Relaxed structures: P42/mnm MgSb2O6(100) on I4/mmm Ba2SnO4(001)

2 cells of MgSb2O6(100) on 5 of Ba2SnO4(001), with [010] along [2-10]; the film is strained by +0.1% and −0.4% in the plane and +0.2% along its normal. The learned potential PET-MAD placed the film on the substrate, for up to three pairs of terminations. DFT then relaxed up to 6 Å on each side of the interface, with the rest of the substrate held and the rest of the film rigid, and the same atoms of each slab alone.

The interface (30 Ba, 16 Mg, 156 O, 32 Sb and 15 Sn atoms), relaxed in r2SCAN+rVV10:
249
Lattice="4.1438 8.2876 0 -8.2876 4.1438 0 0 0 51.84" pbc="T T F"
O -0.004 0.004 6.63
O -4.148 4.147 6.63
O -0.004 4.147 6.63
O -4.148 8.291 6.63
O -0.004 8.291 6.63
Ba -2.071 2.072 6.728
Ba -6.215 6.216 6.728
Ba -2.071 6.216 6.728
Ba 2.072 6.216 6.728
Ba -2.071 10.36 6.728
Sn -0.004 0.001 8.67
O -4.146 2.074 8.672
O -0.002 2.074 8.672
O -6.219 4.144 8.672
Sn -4.148 4.145 8.67
O -2.075 4.144 8.672
Sn -0.004 4.145 8.67
O 2.069 4.144 8.672
O -4.146 6.217 8.672
O -0.002 6.217 8.672
Sn -4.148 8.289 8.67
O -2.075 8.288 8.672
Sn -0.004 8.289 8.67
O 2.069 8.288 8.672
O -4.146 10.361 8.672
Ba -2.076 2.071 10.614
Ba -6.22 6.215 10.614
Ba -2.076 6.215 10.614
Ba 2.068 6.215 10.614
Ba -2.076 10.359 10.614
O -0.001 0.005 10.739
O -4.145 4.149 10.739
O -0.001 4.149 10.739
O -4.145 8.292 10.739
O -0.001 8.292 10.739
O -2.072 2.072 13.235
O -6.216 6.216 13.235
O -2.072 6.216 13.235
O 2.072 6.216 13.235
O -2.072 10.359 13.235
Ba 0 0 13.359
Ba -4.144 4.144 13.359
Ba 0 4.144 13.359
Ba -4.144 8.288 13.359
Ba 0 8.288 13.359
O -4.144 2.072 15.306
Sn -2.072 2.072 15.306
O 0 2.072 15.306
O -6.216 4.144 15.306
O -2.072 4.144 15.306
O 2.072 4.144 15.306
Sn -6.216 6.216 15.306
O -4.144 6.216 15.306
Sn -2.072 6.216 15.306
O 0 6.216 15.306
Sn 2.072 6.216 15.306
O -2.072 8.288 15.306
O 2.072 8.288 15.306
O -4.144 10.359 15.306
Sn -2.072 10.359 15.306
Ba 0 0 17.252
Ba -4.144 4.144 17.252
Ba 0 4.144 17.252
Ba -4.144 8.288 17.252
Ba 0 8.288 17.252
O -2.072 2.072 17.377
O -6.216 6.216 17.377
O -2.072 6.216 17.377
O 2.072 6.216 17.377
O -2.072 10.359 17.377
O -4.147 4.122 19.878
O -0.001 4.14 19.879
O -8.268 4.153 19.887
O -4.118 8.293 19.866
O -0.006 8.303 19.897
Ba -2.067 2.07 20.02
Ba -6.219 6.206 20.013
Ba -2.056 6.223 20.012
Ba 2.071 6.222 20.009
Ba -2.057 10.36 20.019
Sn -4.122 4.148 21.949
O -2.058 4.14 21.918
O 2.064 4.141 21.9
O -4.132 6.213 21.893
Sn -4.145 8.277 21.927
O 2.082 8.29 21.937
O -4.121 10.348 21.932
O -4.143 2.083 21.977
O 0.013 2.066 21.99
Sn 0 4.141 21.953
O -6.2 4.15 21.981
O -0.007 6.229 21.951
O -2.065 8.291 22.003
Sn 0.013 8.307 21.974
Sn -4.136 12.424 21.955
Ba 2.07 6.173 23.896
O -4.24 8.215 23.946
Ba -2.028 2.082 24.003
O -4.063 4.214 23.977
O -0.028 4.186 23.989
Ba -6.199 6.157 23.968
Ba -2.029 6.267 23.96
O 0.033 8.326 24.019
Ba -2.103 10.378 23.973
O -4.125 12.355 23.986
O -3.184 8.977 26.461
O -0.162 1.999 26.562
O -5.575 4.637 26.588
O 1.973 6.101 26.599
O -2.91 3.06 26.713
O -0.862 7.146 26.809
Sb -4.012 4.457 27.634
Mg -4.563 10.045 27.611
Sb -1.172 3.095 27.708
Mg -6.744 5.871 27.672
Sb 0.913 7.196 27.697
Sb -1.845 8.623 27.724
O -2.109 4.736 28.405
O 0.027 8.896 28.401
O -4.785 6.131 28.523
O 2.716 7.558 28.549
O 0.643 3.416 28.555
O -2.715 10.24 28.61
O -4.566 3.332 29.129
O -2.479 7.469 29.146
O -5.214 8.817 29.133
O -1.722 1.928 29.163
O -7.305 4.67 29.17
O 0.35 6.064 29.166
Sb 1.276 4.539 30.041
Mg -1.509 5.885 30.037
Sb -4.253 7.293 30.028
Sb 3.331 8.68 30.049
Mg 0.576 10.059 30.042
Sb -2.183 11.441 30.056
O -0.491 4.357 30.941
O -3.341 5.779 30.936
O -6.034 7.186 30.909
O 1.569 8.505 30.941
O -3.97 11.337 30.93
O -1.25 9.93 30.952
O -3.593 8.515 31.447
O -0.225 1.649 31.461
O -2.929 3.046 31.488
O -5.667 4.376 31.457
O 1.854 5.794 31.456
O -0.858 7.183 31.487
Sb -1.143 3.144 32.377
Sb -3.919 4.532 32.374
Mg -6.675 5.911 32.376
Sb 0.929 7.288 32.377
Sb -1.848 8.676 32.374
Mg -4.603 10.055 32.376
O 0.599 3.292 33.305
O -2.141 4.625 33.272
O -4.847 6.014 33.302
O 2.671 7.436 33.305
O -0.069 8.768 33.272
O -2.775 10.158 33.302
O -1.74 1.869 33.778
O -4.581 3.293 33.778
O -7.32 4.624 33.811
O 0.332 6.013 33.778
O -2.509 7.436 33.778
O -5.248 8.768 33.811
Sb 1.26 4.533 34.709
Mg -1.495 5.912 34.707
Sb -4.251 7.287 34.706
Sb 3.332 8.677 34.709
Mg 0.577 10.055 34.707
Sb -2.179 11.431 34.706
O -0.481 4.386 35.638
O -3.322 5.806 35.635
O -6.031 7.196 35.602
O 1.591 8.53 35.638
O -1.25 9.95 35.635
O -3.959 11.34 35.602
O -0.214 1.665 36.107
O -2.922 3.051 36.141
O -5.662 4.383 36.108
O 1.858 5.809 36.107
O -0.85 7.195 36.141
O -3.59 8.527 36.108
Sb -1.143 3.144 37.038
Sb -3.919 4.532 37.035
Mg -6.675 5.911 37.037
Sb 0.929 7.288 37.038
Sb -1.848 8.676 37.035
Mg -4.603 10.055 37.037
O -2.141 4.625 37.933
O -0.069 8.768 37.933
O 0.599 3.292 37.966
O -4.847 6.014 37.963
O 2.671 7.436 37.966
O -2.775 10.158 37.963
O -1.74 1.869 38.439
O -4.581 3.293 38.439
O 0.332 6.013 38.439
O -2.509 7.436 38.439
O -7.32 4.624 38.472
O -5.248 8.768 38.472
Sb 1.26 4.533 39.37
Mg -1.495 5.912 39.368
Sb -4.251 7.287 39.367
Sb 3.332 8.677 39.37
Mg 0.577 10.055 39.368
Sb -2.179 11.431 39.367
O -6.039 7.183 40.247
O -3.967 11.327 40.247
O -0.491 4.374 40.287
O -3.328 5.79 40.284
O 1.581 8.517 40.287
O -1.256 9.934 40.284
O -0.231 1.64 40.803
O -2.926 3.047 40.836
O -5.671 4.359 40.803
O 1.841 5.784 40.803
O -0.855 7.191 40.836
O -3.599 8.503 40.803
Sb -1.14 3.161 41.716
Sb -3.907 4.544 41.714
Mg -6.685 5.89 41.686
Sb 0.932 7.305 41.716
Sb -1.835 8.688 41.714
Mg -4.614 10.034 41.686
O 0.655 3.332 42.563
O -2.104 4.692 42.6
O -4.846 6.084 42.562
O 2.726 7.476 42.563
O -0.032 8.836 42.6
O -2.774 10.227 42.562
O -1.652 1.988 43.209
O -4.536 3.43 43.211
O 0.42 6.131 43.209
O -2.464 7.574 43.211
O -7.254 4.745 43.322
O -5.182 8.889 43.322
Sb 1.22 4.46 44.046
Sb -4.28 7.208 44.046
Sb 3.292 8.604 44.046
Sb -2.208 11.352 44.046
Mg -1.513 5.872 44.182
Mg 0.559 10.016 44.182
O -6.005 7.245 45.022
O -3.933 11.389 45.022
O -0.265 4.632 45.153
O -3.253 6.121 45.152
O 1.807 8.776 45.153
O -1.181 10.264 45.152

The strained slab of P42/mnm MgSb2O6(100) alone (16 Mg, 96 O and 32 Sb atoms), relaxed in r2SCAN+rVV10:
144
Lattice="4.1438 8.2876 0 -8.2876 4.1438 0 0 0 32" pbc="T T F"
O -0.153 1.983 6.729
O -5.435 4.625 6.728
O 1.919 6.127 6.729
O -3.363 8.768 6.728
O -2.908 3.076 6.888
O -0.836 7.22 6.888
Mg -6.691 5.87 7.692
Mg -4.619 10.013 7.692
Sb -1.176 3.062 7.836
Sb -3.957 4.453 7.835
Sb 0.896 7.206 7.836
Sb -1.885 8.597 7.835
O -2.075 4.742 8.557
O -0.003 8.886 8.557
O 0.634 3.43 8.678
O -4.75 6.123 8.678
O 2.706 7.574 8.678
O -2.678 10.267 8.678
O -1.728 1.935 9.318
O -4.528 3.336 9.318
O -7.286 4.682 9.278
O 0.344 6.079 9.318
O -2.456 7.48 9.318
O -5.214 8.825 9.278
Sb 1.274 4.54 10.164
Mg -1.502 5.889 10.186
Sb -4.247 7.3 10.162
Sb 3.346 8.683 10.164
Mg 0.57 10.033 10.186
Sb -2.175 11.444 10.162
O -6.033 7.187 11.037
O -3.961 11.33 11.037
O -0.487 4.356 11.08
O -3.337 5.782 11.078
O 1.585 8.5 11.08
O -1.265 9.926 11.078
O -0.22 1.643 11.591
O -2.928 3.035 11.629
O -5.669 4.366 11.591
O 1.852 5.787 11.591
O -0.856 7.179 11.629
O -3.597 8.51 11.591
Sb -1.141 3.141 12.505
Sb -3.917 4.529 12.502
Mg -6.673 5.908 12.504
Sb 0.931 7.285 12.505
Sb -1.845 8.673 12.502
Mg -4.601 10.052 12.504
O 0.602 3.29 13.433
O -2.138 4.622 13.4
O -4.845 6.011 13.43
O 2.674 7.433 13.433
O -0.066 8.765 13.4
O -2.773 10.155 13.43
O -1.738 1.866 13.905
O -4.579 3.29 13.906
O -7.318 4.621 13.939
O 0.334 6.01 13.905
O -2.507 7.433 13.906
O -5.246 8.765 13.939
Sb 1.263 4.53 14.837
Mg -1.493 5.909 14.834
Sb -4.249 7.284 14.833
Sb 3.335 8.674 14.837
Mg 0.579 10.052 14.834
Sb -2.177 11.428 14.833
O -6.028 7.193 15.729
O -3.956 11.337 15.729
O -0.479 4.383 15.766
O -3.32 5.803 15.763
O 1.593 8.527 15.766
O -1.248 9.947 15.763
O -0.211 1.662 16.235
O -5.66 4.38 16.236
O 1.861 5.806 16.235
O -3.588 8.524 16.236
O -2.92 3.049 16.268
O -0.848 7.192 16.268
Sb -1.141 3.141 17.166
Sb -3.917 4.529 17.163
Mg -6.673 5.908 17.165
Sb 0.931 7.285 17.166
Sb -1.845 8.673 17.163
Mg -4.601 10.052 17.165
O 0.602 3.29 18.093
O -2.138 4.622 18.061
O -4.845 6.011 18.091
O 2.674 7.433 18.093
O -0.066 8.765 18.061
O -2.773 10.155 18.091
O -1.738 1.866 18.566
O -4.579 3.29 18.567
O -7.318 4.621 18.6
O 0.334 6.01 18.566
O -2.507 7.433 18.567
O -5.246 8.765 18.6
Sb 1.263 4.53 19.498
Mg -1.493 5.909 19.495
Sb -4.249 7.284 19.494
Sb 3.335 8.674 19.498
Mg 0.579 10.052 19.495
Sb -2.177 11.428 19.494
O -0.489 4.371 20.414
O -3.326 5.787 20.412
O -6.036 7.18 20.375
O 1.583 8.514 20.414
O -1.254 9.931 20.412
O -3.964 11.324 20.375
O -0.228 1.638 20.931
O -5.668 4.356 20.93
O 1.844 5.781 20.931
O -3.596 8.5 20.93
O -2.924 3.045 20.964
O -0.852 7.188 20.964
Sb -1.138 3.158 21.844
Sb -3.904 4.541 21.842
Mg -6.683 5.887 21.814
Sb 0.934 7.302 21.844
Sb -1.833 8.685 21.842
Mg -4.611 10.031 21.814
O 0.657 3.329 22.691
O -2.101 4.689 22.728
O -4.844 6.081 22.689
O 2.729 7.473 22.691
O -0.029 8.833 22.728
O -2.772 10.225 22.689
O -1.649 1.985 23.337
O -4.533 3.427 23.338
O 0.423 6.128 23.337
O -2.462 7.571 23.338
O -7.252 4.742 23.45
O -5.18 8.886 23.45
Sb 1.222 4.457 24.173
Sb -4.277 7.205 24.174
Sb 3.294 8.601 24.173
Sb -2.206 11.349 24.174
Mg -1.51 5.869 24.309
Mg 0.562 10.013 24.309
O -6.003 7.243 25.149
O -3.931 11.386 25.149
O -0.262 4.629 25.281
O -3.251 6.118 25.28
O 1.809 8.773 25.281
O -1.179 10.261 25.28
